Relaxed structures from a DFT study of one Ti atom on free-standing pristine monolayer 1H-MoS2, at 2% biaxial tension

They can include metastable forms and reference structures, such as a clean host or a free molecule. Learned potentials proposed many of the starting structures, and made any amorphous part.

A slab (Mo27S54Ti, net moment 2 μB), relaxed in r2SCAN+rVV10:
82
Lattice="14.5613 8.407 0 -14.5613 8.407 0 0 0 17" pbc="T T F"
S -3.248 3.752 6.243
S -8.096 6.541 6.248
S -4.862 6.546 6.242
S -1.621 6.537 6.246
S 1.619 6.534 6.248
S -3.245 9.337 6.248
S -0.001 9.332 6.245
S 3.239 9.331 6.243
S 9.688 9.343 6.25
S -1.627 12.124 6.244
S 1.625 12.126 6.242
S 4.85 12.142 6.247
S 8.08 12.146 6.247
S 1.618 0.935 6.275
S -1.623 0.956 6.281
S 0.004 3.737 6.26
S 3.237 3.731 6.263
S 6.473 3.738 6.26
S -11.326 6.543 6.262
S 4.854 6.531 6.252
S 8.089 6.542 6.262
S 11.324 6.537 6.292
S -9.712 9.344 6.263
S -6.48 9.345 6.25
S 6.465 9.337 6.25
S -4.854 12.14 6.259
S 0.012 14.932 6.281
Mo -3.281 1.899 7.78
Mo 0.017 1.888 7.814
Mo 3.236 1.869 7.807
Mo -8.095 4.673 7.782
Mo -4.864 4.684 7.78
Mo -1.624 4.676 7.786
Mo 1.619 4.678 7.791
Mo 4.853 4.671 7.793
Mo 8.09 4.671 7.798
Mo -12.922 7.48 7.814
Mo -9.703 7.471 7.792
Mo -6.477 7.476 7.783
Mo -3.242 7.471 7.78
Mo -0.001 7.468 7.78
Mo 3.236 7.469 7.783
Mo 6.463 7.47 7.79
Mo 9.682 7.501 7.802
Mo 12.962 7.489 7.787
Mo -8.09 10.275 7.793
Mo -4.862 10.269 7.788
Mo -1.621 10.261 7.785
Mo 1.624 10.261 7.779
Mo 4.849 10.272 7.782
Mo 8.076 10.28 7.788
Mo -3.224 13.037 7.797
Mo 0 13.02 7.776
Mo 3.236 13.07 7.787
S 1.627 0.941 9.348
S -6.481 3.747 9.317
S 3.237 3.746 9.331
S 6.471 3.736 9.328
S -3.255 3.762 9.319
S 0.002 3.764 9.33
S -11.305 6.529 9.33
S -8.087 6.536 9.322
S -4.86 6.544 9.317
S -1.623 6.543 9.316
S 1.616 6.545 9.321
S 4.848 6.538 9.325
S 8.076 6.543 9.329
S -9.699 9.338 9.332
S -6.475 9.337 9.325
S -3.242 9.33 9.319
S 0.004 9.328 9.315
S 3.237 9.334 9.318
S 6.458 9.342 9.321
S 9.683 9.365 9.33
S -4.856 12.129 9.328
S -1.611 12.109 9.327
S 1.626 12.116 9.317
S 4.853 12.138 9.317
S -3.235 14.942 9.339
S -1.646 1.018 9.367
S 0.041 14.886 9.357
Ti 13.016 7.525 10.758

A slab (Mo27S54Ti, net moment 2 μB), relaxed in r2SCAN+rVV10:
82
Lattice="14.5613 8.407 0 -14.5613 8.407 0 0 0 17" pbc="T T F"
S -1.62 0.956 6.147
S 1.657 0.957 6.147
S 0.017 3.771 6.137
S -11.287 6.537 6.137
S 11.323 6.538 6.133
S 0.017 14.934 6.147
S -6.458 3.748 6.155
S -3.227 3.754 6.155
S 3.266 3.752 6.154
S 6.495 3.75 6.154
S 8.104 6.55 6.152
S -8.067 6.551 6.153
S -4.838 6.551 6.154
S -1.602 6.552 6.152
S 1.64 6.553 6.153
S 4.873 6.553 6.153
S -3.217 9.35 6.153
S 0.017 9.348 6.155
S 3.254 9.349 6.154
S -9.679 9.36 6.154
S -6.45 9.352 6.153
S 6.488 9.354 6.153
S 9.716 9.36 6.156
S -1.597 12.142 6.156
S 1.637 12.143 6.155
S -4.838 12.151 6.152
S 4.873 12.151 6.152
Mo -3.24 1.896 7.696
Mo 0.019 1.91 7.653
Mo 3.28 1.894 7.694
Mo -8.074 4.682 7.688
Mo -4.842 4.686 7.691
Mo -1.603 4.688 7.686
Mo 1.641 4.685 7.685
Mo 4.878 4.688 7.689
Mo 8.109 4.682 7.687
Mo -12.898 7.469 7.653
Mo -9.684 7.486 7.685
Mo -6.452 7.485 7.688
Mo -3.219 7.484 7.688
Mo 0.017 7.482 7.688
Mo 3.256 7.485 7.688
Mo 6.489 7.486 7.688
Mo 9.721 7.482 7.685
Mo 12.931 7.466 7.65
Mo -8.063 10.288 7.689
Mo -4.834 10.285 7.688
Mo -1.602 10.279 7.691
Mo 1.637 10.279 7.691
Mo 4.871 10.285 7.688
Mo 8.1 10.288 7.691
Mo -3.222 13.086 7.685
Mo 0.021 13.061 7.696
Mo 3.258 13.083 7.686
S -1.585 0.933 9.197
S 1.628 0.941 9.193
S -6.46 3.749 9.225
S -3.225 3.762 9.224
S 0.017 3.755 9.214
S 3.264 3.76 9.223
S 6.497 3.751 9.223
S -11.301 6.546 9.214
S 8.106 6.549 9.221
S 11.338 6.546 9.215
S -8.069 6.552 9.221
S -4.839 6.554 9.224
S -1.602 6.55 9.222
S 1.639 6.551 9.221
S 4.874 6.555 9.223
S -3.219 9.348 9.224
S 0.017 9.346 9.225
S 3.256 9.347 9.224
S -9.674 9.354 9.223
S -6.448 9.351 9.223
S 6.486 9.353 9.224
S 9.711 9.353 9.222
S -1.607 12.141 9.222
S 1.645 12.141 9.224
S -4.837 12.153 9.221
S 4.871 12.153 9.222
S 0.015 14.976 9.197
Ti 0.034 0.02 10.867

A slab (Mo27S54Ti, net moment 2 μB), relaxed in r2SCAN+rVV10:
82
Lattice="14.5613 8.407 0 -14.5613 8.407 0 0 0 17" pbc="T T F"
S -3.248 3.737 6.413
S 3.232 3.738 6.414
S -8.111 6.54 6.405
S -4.866 6.538 6.389
S -1.626 6.516 6.405
S 1.611 6.515 6.403
S 4.854 6.536 6.388
S 8.097 6.543 6.405
S -9.705 9.335 6.414
S -6.471 9.34 6.388
S -3.241 9.328 6.388
S -0.005 9.321 6.394
S 3.229 9.328 6.388
S 6.458 9.338 6.389
S 9.693 9.338 6.413
S -8.083 12.143 6.394
S -4.845 12.148 6.403
S -1.629 12.132 6.413
S 1.616 12.13 6.414
S 4.834 12.148 6.405
S 8.07 12.146 6.395
S -0.007 3.699 6.47
S 11.345 6.55 6.47
S -12.958 9.326 6.521
S 12.946 9.33 6.525
S -0.003 14.952 6.521
S 3.198 14.959 6.471
Mo -4.876 4.679 7.933
Mo 4.864 4.678 7.931
Mo -6.479 7.474 7.927
Mo -3.246 7.466 7.927
Mo -0.006 7.459 7.934
Mo 3.233 7.464 7.926
Mo 6.464 7.471 7.927
Mo -1.627 10.249 7.931
Mo 1.617 10.248 7.932
Mo -8.074 10.276 7.932
Mo -4.855 10.268 7.926
Mo 4.841 10.267 7.927
Mo 8.062 10.277 7.933
Mo -6.471 13.076 7.934
Mo 6.459 13.076 7.934
Mo -1.64 4.672 7.964
Mo 1.621 4.673 7.963
Mo -9.704 7.471 7.963
Mo 9.687 7.477 7.964
Mo -11.276 10.301 7.964
Mo 11.258 10.305 7.964
Mo -0.006 13.008 7.963
Mo -3.245 13.06 7.962
Mo 3.232 13.061 7.963
Mo 0.001 1.871 8.052
Mo -1.63 15.863 8.051
Mo 1.616 15.871 8.056
S -3.285 3.772 9.489
S -0.006 3.783 9.52
S 3.269 3.773 9.486
S -8.079 6.531 9.475
S -4.867 6.546 9.463
S -1.633 6.55 9.475
S 1.619 6.547 9.475
S 4.855 6.543 9.463
S 8.064 6.533 9.474
S 11.273 6.507 9.52
S -9.656 9.35 9.486
S -6.464 9.338 9.463
S -3.247 9.324 9.463
S -0.005 9.319 9.465
S 3.234 9.323 9.463
S 6.45 9.335 9.463
S 9.644 9.352 9.489
S -8.081 12.145 9.465
S -4.869 12.125 9.475
S -1.642 12.083 9.486
S 1.628 12.081 9.486
S 4.858 12.124 9.475
S 8.067 12.147 9.467
S 3.272 14.916 9.522
S -12.798 9.422 9.618
S 12.785 9.423 9.615
S -0.007 14.765 9.617
Ti 14.55 8.404 10.612

A slab (Mo27S54Ti, net moment 2 μB), relaxed in r2SCAN+rVV10:
82
Lattice="14.5613 8.407 0 -14.5613 8.407 0 0 0 17" pbc="T T F"
S -1.712 1.147 6.506
S -6.493 3.768 6.532
S -3.285 3.843 6.526
S 8 6.486 6.543
S 6.425 9.308 6.537
S 9.625 9.355 6.517
S -3.36 14.866 6.518
S -0.011 3.748 6.599
S 1.589 6.511 6.598
S 4.801 6.473 6.576
S -8.055 6.555 6.597
S -4.845 6.62 6.557
S -1.624 6.59 6.572
S 3.215 9.312 6.577
S -6.48 9.391 6.623
S -3.217 9.42 6.633
S -0.027 9.376 6.636
S -8.123 12.113 6.626
S 4.851 12.126 6.611
S 3.198 3.638 6.667
S -9.754 9.332 6.702
S -4.83 12.16 6.658
S 3.292 14.886 6.725
S -1.516 12.242 6.786
S 1.597 12.188 6.768
S -12.974 9.191 6.87
S 0.008 15.071 7.27
Mo 12.517 7.771 8.001
Mo -3.36 1.989 8.06
Mo -8.055 4.661 8.114
Mo -4.883 4.739 8.073
Mo -1.652 4.726 8.103
Mo 8.053 4.673 8.145
Mo 3.219 7.439 8.116
Mo 6.42 7.44 8.09
Mo -6.437 7.504 8.127
Mo -3.232 7.516 8.124
Mo -0.016 7.478 8.135
Mo 9.574 7.464 8.067
Mo 4.859 10.228 8.107
Mo 8.039 10.285 8.055
Mo -0.143 1.963 8.203
Mo 4.819 4.642 8.16
Mo 1.589 4.657 8.159
Mo -9.597 7.433 8.209
Mo 1.648 10.214 8.165
Mo -8.098 10.276 8.189
Mo -4.859 10.298 8.175
Mo -1.62 10.305 8.22
Mo 3.34 13.013 8.248
Mo -3.245 13.117 8.22
Mo -11.354 10.244 8.279
Mo -12.586 7.323 8.523
Mo 0.09 12.985 8.484
S -6.453 3.73 9.617
S -3.313 3.83 9.616
S -4.838 6.569 9.649
S 6.47 9.31 9.619
S 9.61 9.364 9.581
Ti -0.267 16.161 9.64
S -1.834 1.157 9.716
S 6.452 3.747 9.702
S -0.071 3.819 9.697
S 3.207 3.752 9.732
S -7.957 6.505 9.687
S 1.601 6.537 9.669
S 4.828 6.526 9.66
S 8.016 6.549 9.651
S -1.639 6.563 9.662
S 11.2 6.644 9.666
S -6.463 9.347 9.702
S -3.252 9.343 9.709
S 0.007 9.307 9.706
S 3.274 9.269 9.667
S 4.974 12.044 9.694
S -4.891 12.169 9.71
S -9.671 9.323 9.754
S 1.789 11.921 9.797
S -1.671 12.121 9.838
S 1.508 0.951 9.877
S -10.94 6.393 9.89
S 0.712 14.38 10.494

A slab (Mo27S54Ti, net moment 2 μB), relaxed in r2SCAN+rVV10:
82
Lattice="14.5613 8.407 0 -14.5613 8.407 0 0 0 17" pbc="T T F"
S -0.001 3.989 6.862
S -11.108 6.412 6.862
S 11.106 6.412 6.862
S -1.646 0.949 6.982
S 1.644 0.95 6.982
S -6.436 3.715 6.962
S 6.434 3.715 6.962
S -3.227 3.758 6.969
S 3.225 3.758 6.969
S -8.009 6.504 6.955
S -4.828 6.541 6.957
S 4.826 6.542 6.957
S 8.007 6.504 6.956
S -1.629 6.627 6.956
S 1.627 6.627 6.956
S -9.695 9.322 6.969
S -6.483 9.317 6.957
S 6.481 9.317 6.957
S 9.693 9.322 6.969
S -3.253 9.362 6.957
S -0.001 9.383 6.962
S 3.251 9.363 6.957
S -4.926 12.09 6.956
S -1.643 12.141 6.969
S 1.64 12.141 6.969
S 4.923 12.091 6.956
S -0.001 14.915 6.982
Ti -0.001 0 8.5
Mo -3.272 1.888 8.5
Mo 3.27 1.889 8.5
Mo -0.001 2.345 8.5
Mo -8.037 4.64 8.5
Mo 8.035 4.64 8.5
Mo -4.833 4.679 8.5
Mo 4.831 4.679 8.5
Mo -1.617 4.782 8.5
Mo 1.614 4.782 8.5
Mo -12.532 7.235 8.5
Mo 12.53 7.235 8.5
Mo -9.613 7.415 8.5
Mo 9.611 7.415 8.5
Mo -6.436 7.456 8.5
Mo -3.241 7.513 8.5
Mo -0.001 7.534 8.5
Mo 3.239 7.513 8.5
Mo 6.434 7.456 8.5
Mo -8.094 10.251 8.5
Mo -4.888 10.251 8.5
Mo -1.638 10.29 8.5
Mo 1.636 10.29 8.5
Mo 4.886 10.251 8.5
Mo 8.092 10.251 8.5
Mo -3.334 13.024 8.5
Mo -0.001 13.036 8.5
Mo 3.332 13.024 8.5
S -1.646 0.949 10.018
S 1.644 0.95 10.018
S -6.436 3.715 10.038
S 6.434 3.715 10.038
S -3.227 3.758 10.031
S 3.225 3.758 10.031
S -8.009 6.504 10.044
S -4.829 6.541 10.043
S 4.826 6.541 10.043
S 8.007 6.504 10.044
S -1.629 6.627 10.044
S 1.627 6.626 10.044
S -9.695 9.322 10.031
S -6.484 9.317 10.043
S 6.481 9.317 10.043
S 9.693 9.322 10.031
S -3.253 9.362 10.043
S -0.001 9.383 10.038
S 3.25 9.363 10.043
S -4.926 12.09 10.044
S -1.643 12.141 10.031
S 1.64 12.141 10.031
S 4.923 12.091 10.044
S -0.001 14.915 10.018
S -0.001 3.989 10.138
S -11.108 6.413 10.138
S 11.106 6.412 10.138

A slab (Mo27S54Ti, net moment 2 μB), relaxed in r2SCAN+rVV10:
82
Lattice="14.5613 8.407 0 -14.5613 8.407 0 0 0 17" pbc="T T F"
S 3.249 3.733 6.414
S -8.098 6.539 6.395
S -4.852 6.54 6.414
S 1.628 6.54 6.414
S 4.872 6.541 6.396
S 8.108 6.543 6.406
S -9.717 9.345 6.406
S -6.474 9.339 6.39
S -3.231 9.318 6.405
S 0.006 9.319 6.406
S 3.246 9.341 6.391
S 6.491 9.342 6.406
S -8.077 12.141 6.391
S -4.849 12.13 6.39
S -1.615 12.124 6.396
S 1.621 12.13 6.39
S 4.852 12.142 6.39
S 8.084 12.138 6.415
S -3.236 14.932 6.416
S 0.009 14.934 6.414
S 3.225 14.95 6.404
S -1.618 0.939 6.521
S 1.595 0.945 6.47
S -3.224 3.722 6.521
S -0.005 3.726 6.525
S -1.613 6.502 6.47
S 9.743 9.354 6.471
Mo 4.879 4.672 7.933
Mo -9.711 7.471 7.935
Mo -6.484 7.48 7.932
Mo 3.257 7.482 7.934
Mo 6.482 7.471 7.936
Mo -8.084 10.274 7.928
Mo -4.853 10.266 7.928
Mo -1.614 10.261 7.935
Mo 1.626 10.269 7.928
Mo 4.859 10.276 7.928
Mo -6.462 13.069 7.929
Mo -3.237 13.05 7.934
Mo 0.007 13.051 7.933
Mo 3.235 13.07 7.928
Mo 6.455 13.078 7.933
Mo -4.905 4.696 7.964
Mo 1.685 4.701 7.964
Mo -3.241 7.476 7.963
Mo 0.02 7.475 7.965
Mo 9.71 7.457 7.965
Mo -11.307 10.279 7.964
Mo 8.083 10.273 7.964
Mo -1.614 15.81 7.964
Mo 1.625 15.862 7.963
Mo 0.007 1.851 8.051
Mo -1.622 4.675 8.051
Mo 11.325 10.266 8.056
S 3.298 3.747 9.489
S -8.1 6.54 9.466
S 4.874 6.542 9.468
S 8.084 6.52 9.477
S -4.889 6.575 9.487
S -1.614 6.585 9.52
S 1.665 6.575 9.489
S -12.895 9.31 9.519
S -9.685 9.335 9.475
S -6.475 9.345 9.464
S -3.239 9.35 9.477
S 3.247 9.348 9.464
S 6.459 9.334 9.477
S 9.67 9.311 9.523
S 0.013 9.352 9.476
S -8.071 12.138 9.464
S -4.854 12.125 9.465
S -1.615 12.121 9.467
S 1.627 12.126 9.464
S 4.844 12.14 9.464
S 8.036 12.152 9.487
S -3.248 14.883 9.488
S 0.022 14.885 9.487
S 3.249 14.927 9.476
S -3.383 3.818 9.618
S 0.157 3.819 9.614
S 12.947 9.161 9.618
Ti -1.608 2.8 10.61

A slab (Mo27S54Ti, net moment 2 μB), relaxed in r2SCAN+rVV10:
82
Lattice="14.5613 8.407 0 -14.5613 8.407 0 0 0 17" pbc="T T F"
S 3.316 3.75 6.517
S 0.091 3.948 6.507
S 1.665 6.644 6.525
S 4.873 6.57 6.531
S -12.822 9.262 6.518
S -9.62 9.289 6.542
S -8.045 12.111 6.535
S -8.058 6.509 6.625
S -1.609 6.55 6.599
S 8.09 6.521 6.609
S -6.421 9.276 6.575
S -3.209 9.313 6.597
S 0.004 9.392 6.571
S 3.225 9.422 6.556
S 6.435 9.358 6.595
S -4.835 12.114 6.576
S -1.593 12.178 6.635
S 1.598 12.222 6.632
S 4.86 12.194 6.621
S -6.427 3.728 6.701
S -4.818 6.441 6.665
S -11.351 6.556 6.656
S 9.651 9.282 6.724
S 11.345 6.583 6.766
S -0.104 15.043 6.785
S -3.207 3.587 6.868
S -1.628 1.059 7.269
Mo 0.423 2.165 8.002
Mo 4.902 4.681 8.053
Mo 1.739 4.791 8.06
Mo -9.673 7.476 8.144
Mo 0.032 7.528 8.102
Mo 3.263 7.541 8.072
Mo 6.435 7.464 8.113
Mo -8.041 10.243 8.088
Mo -4.839 10.241 8.115
Mo -11.194 10.266 8.066
Mo -1.604 10.28 8.134
Mo 1.612 10.318 8.123
Mo 4.818 10.306 8.125
Mo -6.478 13.03 8.105
Mo -8.083 4.672 8.188
Mo -1.478 4.765 8.203
Mo -6.439 7.445 8.158
Mo 9.601 7.409 8.247
Mo -12.936 7.512 8.219
Mo -3.209 7.459 8.158
Mo 7.978 10.236 8.208
Mo -3.268 13.016 8.164
Mo 0 13.107 8.219
Mo 3.239 13.101 8.173
Mo -4.828 4.639 8.278
Mo 10.967 10.126 8.522
Mo -1.71 15.786 8.483
Ti -1.353 2.151 9.642
S 3.332 3.759 9.58
S 4.833 6.533 9.616
S 1.693 6.633 9.615
S -9.636 9.351 9.649
S 3.219 9.371 9.648
S -8.09 12.113 9.618
S 1.742 1.038 9.666
S 0.214 3.959 9.716
S 7.968 6.44 9.692
S -8.072 6.549 9.701
S -11.29 6.564 9.709
S -4.827 6.554 9.731
S -1.55 6.622 9.696
S -6.448 9.328 9.659
S -3.222 9.339 9.668
S 6.337 9.308 9.686
S 0.02 9.365 9.661
S -4.894 12.072 9.665
S -1.627 12.109 9.705
S 1.632 12.144 9.708
S 4.843 12.149 9.7
S 8.05 12.126 9.752
S -3.409 14.723 9.795
S 0.051 14.923 9.836
S -3.13 3.755 9.876
S 9.322 9.196 9.888
S 12.23 8.774 10.493

A slab (Mo27S54Ti, net moment 2 μB), relaxed in r2SCAN+rVV10:
82
Lattice="14.5613 8.407 0 -14.5613 8.407 0 0 0 17" pbc="T T F"
S -0.007 3.901 6.95
S -1.622 6.714 6.909
S 1.582 6.761 6.889
S -9.44 9.166 6.88
S 9.425 9.19 6.891
S 12.595 9.222 6.891
S -12.659 9.265 6.921
S 3.117 3.645 7.02
S -3.158 3.653 7.039
S -7.98 6.435 6.956
S -11.26 6.51 6.98
S -4.794 6.486 6.972
S 4.771 6.483 6.964
S 7.961 6.453 6.954
S 11.215 6.496 6.977
S -6.38 9.284 6.961
S 6.346 9.283 6.956
S -3.226 9.397 6.96
S 3.193 9.403 6.96
S -0.025 9.471 6.954
S -8.137 12.085 6.964
S -4.899 12.129 6.958
S 4.866 12.132 6.961
S 8.114 12.069 6.973
S -1.639 12.214 6.965
S 1.603 12.214 6.966
S -0.028 15.031 6.972
Ti -1.293 2.365 8.502
Mo 1.375 2.57 8.496
Mo -4.814 4.608 8.505
Mo 4.803 4.614 8.498
Mo -1.608 4.968 8.503
Mo 1.558 5.06 8.498
Mo -9.555 7.376 8.502
Mo -6.396 7.409 8.504
Mo 6.363 7.414 8.501
Mo 9.535 7.39 8.502
Mo 12.83 7.443 8.501
Mo -12.891 7.466 8.499
Mo -3.217 7.538 8.505
Mo 3.193 7.537 8.5
Mo -0.022 7.629 8.502
Mo -10.919 9.98 8.498
Mo 10.915 10.042 8.503
Mo -7.992 10.196 8.501
Mo 7.95 10.178 8.503
Mo -4.833 10.278 8.504
Mo 4.801 10.279 8.503
Mo -1.632 10.359 8.504
Mo 1.588 10.357 8.503
Mo -6.542 13.018 8.501
Mo 6.515 13.009 8.504
Mo -3.302 13.068 8.502
Mo 3.261 13.074 8.503
Mo -0.019 13.156 8.502
S 3.117 3.643 9.974
S -3.156 3.652 9.968
S -0.003 3.898 10.049
S -11.262 6.512 10.022
S -4.794 6.486 10.038
S 4.771 6.481 10.035
S 7.96 6.453 10.048
S 11.215 6.497 10.026
S -6.382 9.286 10.045
S 6.346 9.281 10.049
S -3.226 9.398 10.048
S 3.193 9.4 10.044
S -8.14 12.086 10.036
S -4.9 12.131 10.046
S 4.864 12.132 10.045
S 8.113 12.068 10.036
S -1.639 12.216 10.04
S 1.603 12.214 10.039
S -0.027 15.033 10.029
S -7.982 6.436 10.051
S -1.62 6.713 10.098
S 1.584 6.757 10.111
S -9.444 9.168 10.12
S 9.426 9.189 10.114
S 12.596 9.221 10.112
S -12.662 9.268 10.074
S -0.024 9.47 10.052

A slab (Mo27S54Ti, net moment 2 μB), relaxed in r2SCAN+rVV10:
82
Lattice="14.5613 8.407 0 -14.5613 8.407 0 0 0 17" pbc="T T F"
S 12.669 9.198 6.847
S 1.576 6.816 6.865
S -9.501 9.189 6.865
S -3.291 3.717 6.967
S 3.189 3.724 6.982
S 6.438 3.716 6.969
S -0.026 3.842 6.98
S -8.043 6.465 6.954
S -4.853 6.519 6.963
S 4.806 6.543 6.969
S 8.018 6.513 6.963
S 11.216 6.475 6.955
S -1.653 6.575 6.971
S -12.878 9.288 6.98
S -6.426 9.304 6.958
S 6.407 9.328 6.956
S 9.584 9.301 6.955
S -3.251 9.351 6.956
S -0.054 9.44 6.955
S 3.212 9.421 6.959
S -4.91 12.117 6.956
S 4.841 12.148 6.956
S 8.067 12.106 6.959
S -1.675 12.166 6.959
S 1.587 12.176 6.963
S -0.058 14.93 6.966
S 3.236 14.92 6.971
Ti -0.534 1.578 8.5
Mo 1.517 2.759 8.502
Mo -4.886 4.646 8.501
Mo 8.042 4.643 8.501
Mo -1.715 4.701 8.501
Mo 4.839 4.678 8.501
Mo 1.555 5.175 8.502
Mo -9.627 7.399 8.501
Mo -6.454 7.434 8.501
Mo 9.62 7.438 8.501
Mo -3.256 7.494 8.501
Mo 6.411 7.469 8.501
Mo -0.038 7.602 8.502
Mo 3.202 7.574 8.502
Mo -10.933 9.991 8.501
Mo -8.032 10.219 8.501
Mo 8.011 10.242 8.501
Mo 11.167 10.238 8.5
Mo -4.856 10.261 8.501
Mo -1.665 10.32 8.501
Mo 1.58 10.333 8.501
Mo 4.827 10.303 8.501
Mo -3.317 13.049 8.501
Mo 6.474 13.037 8.501
Mo -0.05 13.085 8.501
Mo 3.231 13.072 8.501
Mo -1.742 15.785 8.501
Mo 1.582 15.803 8.501
S -3.292 3.716 10.035
S 3.189 3.724 10.021
S 6.438 3.716 10.033
S -0.027 3.841 10.023
S -8.043 6.465 10.048
S -4.853 6.519 10.039
S 4.806 6.543 10.034
S 8.018 6.513 10.039
S 11.216 6.475 10.046
S -1.653 6.575 10.032
S -12.876 9.288 10.023
S -6.426 9.303 10.044
S 6.408 9.329 10.046
S 9.584 9.301 10.047
S -3.251 9.351 10.046
S -0.054 9.441 10.048
S 3.212 9.422 10.044
S -4.91 12.117 10.046
S 4.841 12.148 10.046
S 8.068 12.106 10.043
S -1.675 12.166 10.043
S 1.587 12.177 10.039
S -0.058 14.93 10.035
S 3.236 14.92 10.032
S 1.576 6.816 10.138
S -9.501 9.189 10.137
S 12.669 9.198 10.153
